Relaxed structures from a DFT study of Hf on Si's site at the single Shockley stacking fault (4,2) on (0001) in SiC (P63mc)

They can include metastable forms and reference structures, such as a clean host or a free molecule. Learned potentials proposed many of the starting structures, and made any amorphous part.

A guest at one site (C144HfSi143), relaxed in r2SCAN:
288
Lattice="9.2357 -5.3322 0 0 10.6644 0 -1.5393 -0.8887 30.214" pbc="T T T"
Si 4.618 -2.666 0.001
Si 7.696 -2.667 0.001
Si 0 0 0.001
Si 3.078 0 0.001
Si 6.157 0 0.001
Si 1.539 2.666 0.001
Si 4.618 2.666 0.001
Si 7.696 2.666 0.001
Si 0 5.332 0.001
Si 3.078 5.332 0.001
Si 6.157 5.332 0.001
Si 1.539 7.998 0.001
C 4.618 -2.667 1.893
C 7.696 -2.666 1.893
C 0 0 1.893
C 3.078 0 1.893
C 6.157 0 1.893
C 1.539 2.666 1.893
C 4.618 2.666 1.893
C 7.696 2.666 1.893
C 0 5.332 1.893
C 3.078 5.332 1.893
C 6.157 5.332 1.893
C 1.539 7.998 1.893
Si 6.157 -3.555 2.516
Si 1.539 -0.889 2.517
Si 4.618 -0.889 2.516
Si 7.696 -0.889 2.516
Si 0 1.777 2.517
Si 3.078 1.777 2.516
Si 6.157 1.777 2.516
Si 1.539 4.443 2.516
Si 4.618 4.443 2.516
Si 7.696 4.443 2.517
Si 0 7.109 2.516
Si 3.079 7.109 2.516
C 6.157 -3.555 4.403
C 1.539 -0.889 4.403
C 4.618 -0.889 4.402
C 7.696 -0.889 4.402
C 0 1.777 4.403
C 3.078 1.777 4.403
C 6.157 1.777 4.402
C 1.539 4.443 4.402
C 4.618 4.443 4.402
C 7.696 4.443 4.403
C 0 7.109 4.403
C 3.079 7.109 4.402
Si 7.696 -4.444 5.028
Si 3.079 -1.778 5.028
Si 6.157 -1.777 5.028
Si 1.539 0.888 5.028
Si 4.618 0.888 5.028
Si 7.696 0.889 5.028
Si 0 3.555 5.028
Si 3.078 3.555 5.028
Si 6.157 3.554 5.028
Si 1.54 6.221 5.028
Si 4.618 6.22 5.028
Si 0 8.887 5.028
C 7.696 -4.444 6.915
C 3.08 -1.778 6.915
C 6.158 -1.777 6.913
C 1.539 0.888 6.915
C 4.618 0.887 6.913
C 7.695 0.889 6.913
C 0 3.556 6.915
C 3.077 3.555 6.913
C 6.156 3.554 6.915
C 1.54 6.221 6.913
C 4.618 6.219 6.913
C 0 8.887 6.915
Si 4.621 -2.668 7.542
Si 7.696 -2.666 7.544
Si 0 0 7.546
Si 3.079 0 7.544
Si 6.157 0 7.546
Si 1.539 2.666 7.544
Si 4.615 2.664 7.542
Si 7.696 2.666 7.544
Si 0 5.336 7.542
Si 3.079 5.332 7.546
Si 6.157 5.332 7.544
Si 1.54 7.998 7.544
C 4.625 -2.671 9.432
C 7.698 -2.665 9.436
C 0 0 9.439
C 3.079 -0.002 9.436
C 6.157 0 9.44
C 1.538 2.667 9.436
C 4.61 2.662 9.432
C 7.695 2.667 9.436
C 0 5.341 9.432
C 3.079 5.332 9.44
C 6.157 5.33 9.436
C 1.541 7.999 9.436
Si 3.088 -1.783 10.05
Si 6.147 3.549 10.05
Si 0 3.566 10.05
Si 7.696 -4.443 10.061
Si 6.16 -1.779 10.063
Si 1.54 0.889 10.061
Si 4.615 0.887 10.063
Si 7.696 0.892 10.063
Si 3.076 3.553 10.063
Si 1.54 6.224 10.063
Si 4.62 6.219 10.063
Si 0 8.886 10.061
C 3.1 -1.79 11.925
C 6.136 3.543 11.925
C 0 3.579 11.925
C 7.697 -4.444 11.952
C 6.163 -1.779 11.953
C 1.538 0.888 11.952
C 4.613 0.884 11.953
C 7.695 0.895 11.953
C 3.072 3.553 11.953
C 1.541 6.227 11.953
C 4.622 6.216 11.953
C 0 8.888 11.952
Si 6.16 -3.556 12.583
Si 1.569 -0.906 12.551
Si 4.625 -0.894 12.579
Si 7.697 -0.88 12.579
Si 0 1.811 12.551
Si 3.076 1.776 12.583
Si 6.149 1.774 12.579
Si 4.611 4.438 12.579
Si 7.667 4.426 12.551
Si 1.538 4.452 12.579
Si 0 7.112 12.583
Si 3.087 7.106 12.579
C 1.7 -0.982 14.405
C 0 1.963 14.405
C 7.535 4.35 14.405
C 6.162 -3.558 14.475
C 4.648 -0.898 14.473
C 7.689 -0.858 14.473
C 3.073 1.774 14.475
C 6.135 1.756 14.473
C 4.588 4.435 14.473
C 1.546 4.474 14.473
C 0 7.116 14.475
C 3.101 7.088 14.473
Si 4.624 -2.67 15.103
Si 7.685 -2.625 15.097
Hf 0 0 15.11
Si 3.12 -0.011 15.097
Si 6.157 0 15.103
Si 7.666 2.636 15.097
Si 1.551 2.707 15.097
Si 4.611 2.662 15.103
Si 0 5.34 15.103
Si 3.078 5.332 15.103
Si 6.116 5.321 15.097
Si 1.569 7.968 15.097
C 4.618 -2.666 16.995
C 7.697 -2.666 16.995
C 3.079 0 16.995
C 6.157 0 16.994
C 1.539 2.666 16.995
C 4.617 2.666 16.995
C 7.696 2.666 16.995
C 0 5.333 16.995
C 3.078 5.332 16.994
C 6.157 5.332 16.995
C 1.54 7.998 16.995
C 0 0 17.203
Si 3.079 -1.778 17.63
Si 6.156 -1.776 17.629
Si 4.62 0.889 17.629
Si 7.695 0.887 17.629
Si 0 3.555 17.63
Si 3.079 3.557 17.629
Si 6.157 3.555 17.63
Si 1.54 6.219 17.629
Si 4.616 6.221 17.629
Si 7.68 -4.434 17.672
Si 1.555 0.898 17.672
Si 0 8.869 17.672
C 3.076 -1.776 19.527
C 6.155 -1.776 19.524
C 4.62 0.889 19.524
C 7.696 0.886 19.524
C 0 3.553 19.527
C 3.08 3.556 19.524
C 6.159 3.556 19.527
C 1.54 6.218 19.524
C 4.615 6.222 19.524
C 7.679 -4.434 19.556
C 1.556 0.898 19.556
C 0 8.868 19.556
Si 4.617 -2.666 20.15
Si 6.157 0 20.15
Si 4.619 2.667 20.15
Si 0 5.331 20.15
Si 3.078 5.332 20.15
Si 7.692 -2.66 20.161
Si 0 0 20.15
Si 3.086 0 20.161
Si 1.543 2.672 20.161
Si 7.693 2.659 20.161
Si 6.15 5.333 20.161
Si 1.542 7.992 20.161
C 4.619 -2.667 22.037
C 7.696 -2.662 22.045
C 0 0 22.04
C 3.082 -0.002 22.045
C 6.157 0 22.038
C 1.539 2.67 22.045
C 4.617 2.665 22.037
C 7.693 2.664 22.045
C 0 5.333 22.037
C 3.078 5.332 22.038
C 6.153 5.33 22.045
C 1.543 7.996 22.045
Si 6.157 -3.555 22.671
Si 1.54 -0.889 22.671
Si 4.62 -0.89 22.672
Si 7.696 -0.886 22.672
Si 0 1.778 22.671
Si 3.079 1.777 22.671
Si 6.155 1.776 22.672
Si 1.539 4.446 22.672
Si 4.616 4.442 22.672
Si 7.696 4.443 22.671
Si 0 7.109 22.671
Si 3.081 7.108 22.672
C 6.157 -3.555 24.563
C 1.539 -0.889 24.563
C 4.619 -0.89 24.564
C 7.696 -0.887 24.564
C 0 1.777 24.563
C 3.078 1.777 24.563
C 6.155 1.777 24.564
C 1.539 4.445 24.564
C 4.616 4.442 24.564
C 7.696 4.443 24.563
C 0 7.11 24.563
C 3.08 7.109 24.564
Si 4.618 -2.667 25.188
Si 7.696 -2.666 25.186
Si 0 0 25.187
Si 3.079 -0.001 25.186
Si 6.157 0 25.188
Si 1.539 2.666 25.186
Si 4.617 2.665 25.188
Si 7.696 2.666 25.186
Si 0 5.333 25.188
Si 3.078 5.332 25.188
Si 6.157 5.332 25.186
Si 1.54 7.998 25.186
C 4.618 -2.666 27.074
C 7.696 -2.666 27.073
C 0 0 27.073
C 3.079 0 27.073
C 6.157 0 27.074
C 1.539 2.666 27.073
C 4.617 2.666 27.074
C 7.696 2.666 27.073
C 0 5.332 27.074
C 3.078 5.332 27.074
C 6.157 5.332 27.073
C 1.539 7.998 27.073
Si 7.696 -4.444 27.698
Si 3.078 -1.778 27.699
Si 6.157 -1.778 27.699
Si 1.539 0.888 27.698
Si 4.618 0.888 27.699
Si 7.696 0.889 27.699
Si 0 3.555 27.699
Si 3.078 3.555 27.699
Si 6.157 3.555 27.699
Si 1.539 6.221 27.699
Si 4.618 6.221 27.699
Si 0 8.887 27.698
C 7.696 -4.444 29.585
C 3.078 -1.778 29.585
C 6.157 -1.778 29.585
C 1.539 0.888 29.585
C 4.618 0.888 29.585
C 7.696 0.889 29.585
C 0 3.554 29.585
C 3.078 3.554 29.585
C 6.157 3.554 29.585
C 1.539 6.221 29.585
C 4.618 6.221 29.585
C 0 8.887 29.585

A guest at one site (C144HfSi143), relaxed in r2SCAN:
288
Lattice="9.2357 -5.3322 0 0 10.6644 0 -1.5393 -0.8887 30.214" pbc="T T T"
Si 4.618 -2.667 0.004
Si 7.697 -2.667 0.004
Si 0.001 -0.001 0.004
Si 3.079 -0.001 0.004
Si 6.158 -0.001 0.004
Si 1.54 2.665 0.004
Si 4.619 2.665 0.004
Si 7.697 2.665 0.004
Si 0.001 5.331 0.004
Si 3.079 5.331 0.004
Si 6.158 5.331 0.004
Si 1.54 7.997 0.004
C 4.618 -2.667 1.896
C 7.697 -2.667 1.896
C 0.001 -0.001 1.896
C 3.079 -0.001 1.896
C 6.158 -0.001 1.896
C 1.54 2.665 1.896
C 4.619 2.665 1.896
C 7.697 2.665 1.896
C 0.001 5.331 1.896
C 3.079 5.331 1.896
C 6.158 5.331 1.896
C 1.54 7.998 1.896
Si 6.158 -3.555 2.52
Si 1.54 -0.889 2.52
Si 4.619 -0.889 2.519
Si 7.697 -0.889 2.52
Si 0.001 1.777 2.52
Si 3.079 1.777 2.519
Si 6.158 1.777 2.52
Si 1.54 4.443 2.519
Si 4.619 4.443 2.52
Si 7.697 4.443 2.52
Si 0.001 7.109 2.52
Si 3.079 7.109 2.52
C 6.158 -3.555 4.406
C 1.54 -0.889 4.406
C 4.619 -0.889 4.406
C 7.697 -0.889 4.406
C 0.001 1.777 4.406
C 3.079 1.777 4.406
C 6.158 1.777 4.406
C 1.54 4.443 4.406
C 4.618 4.443 4.406
C 7.697 4.443 4.406
C 0.001 7.109 4.406
C 3.079 7.109 4.406
Si 7.697 -4.444 5.031
Si 3.079 -1.778 5.031
Si 6.158 -1.778 5.031
Si 1.54 0.888 5.031
Si 4.619 0.888 5.031
Si 7.697 0.888 5.032
Si 0.001 3.554 5.031
Si 3.079 3.554 5.031
Si 6.158 3.554 5.031
Si 1.54 6.22 5.031
Si 4.619 6.22 5.032
Si 0 8.886 5.031
C 7.697 -4.444 6.917
C 3.08 -1.778 6.917
C 6.158 -1.778 6.918
C 1.54 0.888 6.918
C 4.619 0.888 6.917
C 7.697 0.888 6.918
C 0.001 3.555 6.917
C 3.079 3.555 6.917
C 6.158 3.554 6.918
C 1.54 6.221 6.918
C 4.618 6.22 6.918
C 0 8.887 6.917
Si 4.619 -2.667 7.548
Si 7.698 -2.667 7.547
Si 0.001 0 7.548
Si 3.079 0 7.548
Si 6.158 0 7.548
Si 1.54 2.666 7.548
Si 4.618 2.665 7.547
Si 7.697 2.665 7.548
Si 0 5.332 7.548
Si 3.079 5.332 7.548
Si 6.157 5.332 7.548
Si 1.54 7.999 7.547
C 4.619 -2.667 9.441
C 7.699 -2.668 9.437
C 0.001 0 9.44
C 3.079 0 9.44
C 6.158 -0.001 9.441
C 1.54 2.666 9.44
C 4.617 2.665 9.437
C 7.696 2.665 9.441
C 0.001 5.332 9.441
C 3.079 5.332 9.441
C 6.157 5.331 9.441
C 1.54 8 9.437
Si 7.697 -4.444 10.063
Si 3.079 -1.778 10.063
Si 6.161 -1.78 10.061
Si 1.54 0.888 10.064
Si 4.618 0.888 10.063
Si 7.697 0.888 10.066
Si 0.001 3.554 10.063
Si 3.079 3.554 10.063
Si 6.154 3.552 10.061
Si 1.54 6.224 10.061
Si 4.618 6.22 10.066
Si 0.001 8.887 10.063
C 7.697 -4.446 11.949
C 3.08 -1.777 11.949
C 6.165 -1.782 11.945
C 4.618 0.887 11.949
C 0.002 3.555 11.949
C 3.078 3.555 11.949
C 6.15 3.55 11.945
C 1.54 6.229 11.945
C -0.001 8.888 11.949
C 1.54 0.888 11.952
C 7.697 0.888 11.955
C 4.618 6.22 11.955
Si 6.16 -3.557 12.579
Si 1.54 -0.889 12.577
Si 4.628 -0.895 12.566
Si 7.7 -0.891 12.579
Si 0 1.777 12.577
Si 3.079 1.777 12.577
Si 6.155 1.775 12.579
Si 4.615 4.442 12.579
Si 7.687 4.437 12.565
Si 1.54 4.454 12.566
Si 0 7.113 12.579
Si 3.079 7.113 12.579
C 4.64 -0.902 14.441
C 7.676 4.431 14.441
C 1.54 4.468 14.441
C 6.163 -3.56 14.469
C 1.54 -0.888 14.469
C 7.704 -0.891 14.469
C 0.002 1.776 14.469
C 3.078 1.776 14.469
C 6.153 1.772 14.469
C 4.612 4.441 14.469
C -0.001 7.116 14.469
C 3.081 7.116 14.469
Si 4.627 -2.671 15.095
Si 7.7 -2.668 15.099
Si -0.029 -0.018 15.067
Si 3.109 -0.018 15.067
Si 6.165 -0.006 15.095
Si 1.54 2.7 15.067
Si 4.615 2.664 15.1
Si 7.688 2.662 15.095
Si 0.001 5.341 15.095
Si 3.078 5.341 15.095
Si 6.15 5.326 15.095
Si 1.54 8.001 15.099
C -0.163 -0.095 16.92
C 3.242 -0.095 16.92
C 1.54 2.854 16.92
C 4.643 -2.689 16.987
C 7.704 -2.671 16.992
C 6.189 -0.011 16.987
C 7.673 2.643 16.987
C 4.611 2.661 16.992
C 6.126 5.322 16.987
C -0.007 5.364 16.987
C 3.086 5.364 16.987
C 1.54 8.006 16.992
Si 7.655 -4.46 17.616
Si 3.113 -1.807 17.616
Si 6.166 -1.783 17.622
Hf 1.54 0.888 17.625
Si 4.66 0.873 17.616
Si 7.697 0.888 17.623
Si 6.15 3.549 17.622
Si -0.007 3.598 17.616
Si 3.087 3.598 17.616
Si 1.54 6.23 17.622
Si 4.618 6.22 17.623
Si -0.034 8.858 17.616
C 7.695 -4.448 19.52
C 3.083 -1.778 19.52
C 6.159 -1.779 19.519
C 4.62 0.884 19.52
C 7.697 0.888 19.521
C 0.003 3.557 19.52
C 3.076 3.557 19.52
C 6.156 3.553 19.519
C 1.54 6.222 19.519
C 4.618 6.22 19.521
C -0.004 8.887 19.52
C 1.54 0.888 19.711
Si 4.622 -2.668 20.149
Si 7.698 -2.668 20.144
Si 6.161 -0.003 20.149
Si 4.617 2.665 20.144
Si 7.693 2.664 20.149
Si 0.001 5.335 20.149
Si 3.078 5.335 20.149
Si 6.155 5.329 20.149
Si 1.54 7.999 20.144
Si -0.016 -0.011 20.19
Si 3.096 -0.011 20.19
Si 1.54 2.684 20.19
C 4.622 -2.668 22.037
C 7.699 -2.668 22.034
C 6.16 -0.003 22.037
C 4.617 2.664 22.034
C 7.694 2.665 22.037
C 0.002 5.334 22.037
C 3.078 5.334 22.037
C 6.155 5.329 22.037
C 1.54 8 22.034
C -0.015 -0.01 22.068
C 3.095 -0.01 22.068
C 1.54 2.683 22.068
Si 6.159 -3.558 22.668
Si 1.54 -0.892 22.679
Si 4.628 -0.895 22.684
Si 7.7 -0.89 22.668
Si -0.001 1.777 22.679
Si 3.081 1.777 22.679
Si 6.156 1.774 22.668
Si 4.616 4.443 22.668
Si 7.687 4.437 22.684
Si 1.54 4.454 22.684
Si -0.001 7.111 22.668
Si 3.08 7.111 22.668
C 6.159 -3.557 24.563
C 1.54 -0.89 24.569
C 4.624 -0.893 24.572
C 7.699 -0.89 24.563
C 0 1.777 24.569
C 3.08 1.777 24.569
C 6.157 1.775 24.563
C 1.54 4.449 24.572
C 4.617 4.442 24.563
C 7.691 4.439 24.572
C 0 7.11 24.563
C 3.08 7.11 24.563
Si 4.62 -2.669 25.19
Si 7.697 -2.667 25.189
Si -0.001 -0.002 25.19
Si 3.081 -0.002 25.19
Si 6.16 -0.002 25.191
Si 1.54 2.667 25.19
Si 4.619 2.665 25.189
Si 7.695 2.663 25.19
Si 0 5.334 25.191
Si 3.08 5.334 25.191
Si 6.155 5.331 25.191
Si 1.54 7.997 25.189
C 4.619 -2.668 27.077
C 7.696 -2.667 27.076
C 0 -0.001 27.077
C 3.08 -0.001 27.076
C 6.159 0 27.077
C 1.54 2.666 27.077
C 4.619 2.666 27.076
C 7.697 2.664 27.077
C 0 5.332 27.077
C 3.08 5.332 27.077
C 6.157 5.332 27.077
C 1.54 7.997 27.076
Si 7.696 -4.444 27.701
Si 3.079 -1.779 27.701
Si 6.158 -1.778 27.702
Si 1.54 0.888 27.701
Si 4.619 0.888 27.701
Si 7.697 0.888 27.704
Si 0 3.554 27.701
Si 3.08 3.554 27.701
Si 6.158 3.554 27.702
Si 1.54 6.22 27.702
Si 4.618 6.22 27.704
Si 0 8.886 27.701
C 7.697 -4.444 29.588
C 3.079 -1.778 29.588
C 6.158 -1.778 29.588
C 1.54 0.888 29.588
C 4.619 0.888 29.588
C 7.697 0.888 29.589
C 0 3.554 29.588
C 3.079 3.554 29.588
C 6.158 3.554 29.588
C 1.54 6.22 29.588
C 4.619 6.22 29.589
C 0.001 8.886 29.588

A guest at one site (C144HfSi143), relaxed in r2SCAN:
288
Lattice="9.2357 -5.3322 0 0 10.6644 0 -1.5393 -0.8887 30.214" pbc="T T T"
Si 4.618 -2.666 -0.003
Si 7.697 -2.667 -0.003
Si 0 0 -0.002
Si 3.079 0 -0.002
Si 6.157 0 -0.002
Si 1.539 2.666 -0.002
Si 4.618 2.666 -0.002
Si 7.696 2.666 -0.003
Si 0 5.332 -0.003
Si 3.079 5.332 -0.002
Si 6.157 5.332 -0.003
Si 1.539 7.998 -0.003
C 4.618 -2.666 1.889
C 7.697 -2.667 1.889
C 0 0 1.89
C 3.079 0 1.89
C 6.157 0 1.89
C 1.54 2.666 1.89
C 4.618 2.666 1.89
C 7.696 2.666 1.889
C 0 5.331 1.889
C 3.079 5.332 1.89
C 6.157 5.331 1.889
C 1.54 7.998 1.889
Si 6.157 -3.555 2.51
Si 1.539 -0.889 2.513
Si 4.618 -0.889 2.513
Si 7.697 -0.889 2.513
Si 0 1.777 2.513
Si 3.079 1.777 2.514
Si 6.157 1.777 2.513
Si 1.54 4.443 2.513
Si 4.618 4.443 2.513
Si 7.696 4.443 2.513
Si 0 7.109 2.51
Si 3.079 7.11 2.513
C 6.157 -3.555 4.395
C 1.539 -0.889 4.4
C 4.618 -0.889 4.4
C 7.697 -0.889 4.399
C 0 1.777 4.4
C 3.079 1.777 4.401
C 6.158 1.777 4.4
C 1.539 4.443 4.4
C 4.618 4.443 4.4
C 7.696 4.443 4.399
C 0 7.109 4.395
C 3.079 7.11 4.399
Si 7.694 -4.443 5.023
Si 3.079 -1.778 5.026
Si 6.158 -1.78 5.023
Si 1.539 0.888 5.027
Si 4.618 0.888 5.027
Si 7.699 0.889 5.023
Si 0 3.554 5.026
Si 3.079 3.555 5.027
Si 6.157 3.554 5.026
Si 1.538 6.222 5.023
Si 4.62 6.222 5.023
Si -0.001 8.884 5.023
C 7.692 -4.444 6.907
C 3.079 -1.778 6.914
C 6.159 -1.782 6.907
C 1.537 0.887 6.914
C 4.62 0.887 6.914
C 7.701 0.889 6.907
C 0 3.554 6.914
C 3.079 3.557 6.914
C 6.157 3.554 6.914
C 1.537 6.224 6.907
C 4.62 6.224 6.907
C -0.002 8.883 6.907
Si 4.619 -2.664 7.544
Si 7.698 -2.669 7.544
Si -0.01 -0.006 7.532
Si 3.079 -0.001 7.544
Si 6.167 -0.006 7.532
Si 1.539 2.666 7.544
Si 4.619 2.666 7.544
Si 7.695 2.663 7.544
Si 0.003 5.332 7.544
Si 3.079 5.343 7.532
Si 6.155 5.332 7.544
Si 1.538 8 7.544
C 4.621 -2.66 9.439
C 7.701 -2.672 9.439
C -0.022 -0.013 9.412
C 3.079 0.001 9.44
C 6.179 -0.013 9.413
C 1.54 2.665 9.44
C 4.617 2.665 9.44
C 7.692 2.66 9.439
C 0.007 5.331 9.439
C 6.15 5.331 9.439
C 3.079 5.357 9.412
C 1.537 8.004 9.439
Si 1.509 0.871 10.036
Si 4.648 0.871 10.036
Si 3.079 3.589 10.036
Si 7.689 -4.449 10.064
Si 3.079 -1.775 10.067
Si 6.166 -1.782 10.064
Si 7.704 0.883 10.064
Si 0.002 3.553 10.067
Si 6.155 3.553 10.067
Si 1.54 6.23 10.064
Si 4.617 6.23 10.064
Si -0.008 8.883 10.064
C 1.377 0.795 11.89
C 4.78 0.795 11.89
C 3.079 3.742 11.89
C 7.666 -4.452 11.957
C 3.079 -1.772 11.957
C 6.18 -1.799 11.957
C 7.726 0.88 11.957
C 0.005 3.552 11.957
C 6.152 3.552 11.958
C 1.532 6.251 11.957
C 4.625 6.251 11.957
C -0.023 8.865 11.957
Si 6.157 -3.555 12.588
Si 1.509 -0.92 12.581
Si 4.648 -0.92 12.581
Si 7.703 -0.893 12.587
Si -0.042 1.767 12.581
Hf 3.078 1.777 12.591
Si 6.198 1.767 12.581
Si 7.69 4.44 12.587
Si 1.528 4.485 12.581
Si 4.629 4.484 12.581
Si 0 7.109 12.588
Si 3.078 7.117 12.587
C 6.157 -3.555 14.481
C 1.539 -0.889 14.48
C 4.618 -0.889 14.48
C 7.696 -0.889 14.479
C -0.001 1.778 14.48
C 6.157 1.778 14.48
C 1.539 4.444 14.48
C 4.618 4.444 14.48
C 7.696 4.443 14.479
C 0 7.109 14.481
C 3.078 7.11 14.479
C 3.078 1.777 14.685
Si 4.617 -2.668 15.11
Si 7.694 -2.665 15.11
Si 0 0 15.108
Si 6.157 0 15.108
Si 7.698 2.667 15.11
Si -0.002 5.333 15.11
Si 3.078 5.332 15.108
Si 6.159 5.333 15.11
Si 1.539 7.996 15.11
Si 3.078 -0.017 15.152
Si 1.524 2.675 15.152
Si 4.632 2.674 15.152
C 4.617 -2.669 17
C 7.694 -2.664 17
C 0.001 0.001 16.998
C 3.078 -0.019 17.031
C 6.156 0 16.998
C 1.522 2.676 17.031
C 4.634 2.676 17.031
C 7.698 2.668 17
C -0.003 5.333 17
C 3.078 5.331 16.998
C 6.159 5.333 17
C 1.54 7.996 17
Si 7.697 -4.441 17.631
Si 3.078 -1.789 17.646
Si 6.154 -1.778 17.631
Si 1.537 0.888 17.641
Si 4.619 0.888 17.641
Si 7.695 0.891 17.631
Si -0.01 3.56 17.646
Si 3.078 3.557 17.641
Si 6.167 3.56 17.646
Si 1.537 6.219 17.631
Si 4.619 6.219 17.631
Si 0.002 8.887 17.631
C 7.697 -4.442 19.525
C 3.078 -1.784 19.535
C 6.155 -1.778 19.525
C 1.538 0.888 19.531
C 4.618 0.888 19.531
C 7.695 0.89 19.525
C -0.006 3.558 19.535
C 3.078 3.555 19.531
C 6.162 3.558 19.535
C 1.538 6.219 19.525
C 4.618 6.219 19.525
C 0.001 8.887 19.525
Si 4.618 -2.669 20.153
Si 7.693 -2.666 20.153
Si -0.001 0 20.151
Si 3.078 -0.002 20.152
Si 6.157 0 20.151
Si 1.537 2.667 20.152
Si 4.619 2.667 20.152
Si 7.699 2.667 20.153
Si -0.002 5.334 20.153
Si 3.078 5.332 20.151
Si 6.159 5.334 20.153
Si 1.538 7.996 20.153
C 4.618 -2.667 22.038
C 7.695 -2.667 22.038
C -0.001 -0.001 22.037
C 3.078 -0.001 22.038
C 6.157 -0.001 22.037
C 1.538 2.666 22.038
C 4.618 2.666 22.038
C 7.697 2.665 22.038
C -0.001 5.333 22.038
C 3.078 5.333 22.037
C 6.157 5.333 22.038
C 1.538 7.997 22.038
Si 6.157 -3.555 22.67
Si 1.539 -0.889 22.668
Si 4.618 -0.889 22.668
Si 7.696 -0.889 22.668
Si -0.001 1.777 22.668
Si 3.078 1.777 22.668
Si 6.157 1.777 22.668
Si 1.539 4.444 22.668
Si 4.618 4.444 22.668
Si 7.696 4.443 22.668
Si 0 7.109 22.67
Si 3.078 7.11 22.668
C 6.157 -3.555 24.561
C 1.539 -0.889 24.56
C 4.618 -0.889 24.56
C 7.696 -0.889 24.56
C 0 1.777 24.56
C 3.078 1.777 24.56
C 6.157 1.777 24.56
C 1.539 4.443 24.56
C 4.618 4.443 24.56
C 7.696 4.443 24.56
C 0 7.109 24.561
C 3.078 7.109 24.56
Si 4.617 -2.666 25.184
Si 7.696 -2.666 25.184
Si 0 0 25.184
Si 3.078 0 25.183
Si 6.157 0 25.184
Si 1.539 2.666 25.183
Si 4.618 2.666 25.183
Si 7.696 2.666 25.184
Si 0 5.332 25.184
Si 3.078 5.332 25.184
Si 6.157 5.332 25.184
Si 1.539 7.998 25.184
C 4.618 -2.666 27.07
C 7.696 -2.666 27.07
C 0 0 27.07
C 3.078 0 27.07
C 6.157 0 27.07
C 1.539 2.666 27.07
C 4.618 2.666 27.07
C 7.696 2.666 27.07
C 0 5.332 27.07
C 3.078 5.332 27.07
C 6.157 5.332 27.07
C 1.539 7.998 27.07
Si 7.696 -4.444 27.695
Si 3.078 -1.778 27.695
Si 6.157 -1.778 27.695
Si 1.539 0.888 27.695
Si 4.618 0.888 27.695
Si 7.696 0.888 27.695
Si 0 3.554 27.695
Si 3.078 3.554 27.695
Si 6.157 3.554 27.695
Si 1.539 6.22 27.695
Si 4.618 6.221 27.695
Si 0 8.887 27.695
C 7.697 -4.444 29.582
C 3.079 -1.778 29.582
C 6.157 -1.778 29.581
C 1.539 0.888 29.582
C 4.618 0.888 29.581
C 7.696 0.888 29.581
C 0 3.554 29.582
C 3.078 3.554 29.581
C 6.157 3.554 29.581
C 1.539 6.22 29.581
C 4.618 6.221 29.581
C 0 8.887 29.581
